Relaxed point defects in LiB6C (Amm2)

Each is one defect in a periodic cell, named by the atoms that it adds and removes. Nearby atoms may have rearranged, and its site needn't be the most stable one. Unless it was free, the lattice is the bulk crystal's, which may come from another functional.

One interstitial H atom (B24C4HLi4, net moment 1 μB), relaxed in r2SCAN with the lattice free:
33
Lattice="0.0039 -0.0009 -5.6572 -4.7034 -4.4881 -2.8261 -9.4215 0.0145 -5.6507" pbc="T T T"
B -13.261 -4.446 -12.707
C -12.505 -4.446 -11.346
Li -11.744 -2.676 -10.395
B -9.416 -1.488 -10.426
B -8.539 -4.467 -9.973
B -13.264 -4.441 -9.97
B -9.41 -2.945 -9.441
H -6.203 -1.293 -8.635
B -12.675 -3.574 -8.51
B -10.848 -3.584 -8.518
B -7.966 -3.594 -8.52
B -6.139 -3.588 -8.513
C -6.331 -0.199 -8.528
B -9.41 -2.942 -7.606
B -4.692 -2.949 -7.6
Li -7.198 -1.942 -7.358
B -10.255 -4.457 -7.077
B -8.537 -4.463 -7.064
B -5.564 -4.464 -7.064
B -5.549 0.004 -7.134
B -9.42 -1.487 -6.603
B -4.682 -1.506 -6.598
C -7.737 -4.456 -5.698
C -6.364 -4.458 -5.697
B -6.127 -0.859 -5.685
B -3.25 -0.866 -5.687
B -1.432 -0.864 -5.688
B -7.978 -0.84 -5.669
B -4.679 -1.498 -4.784
Li -7.069 -2.623 -4.668
B -5.562 -4.462 -4.314
B -4.694 -2.943 -3.777
Li -2.352 -1.816 -1.874
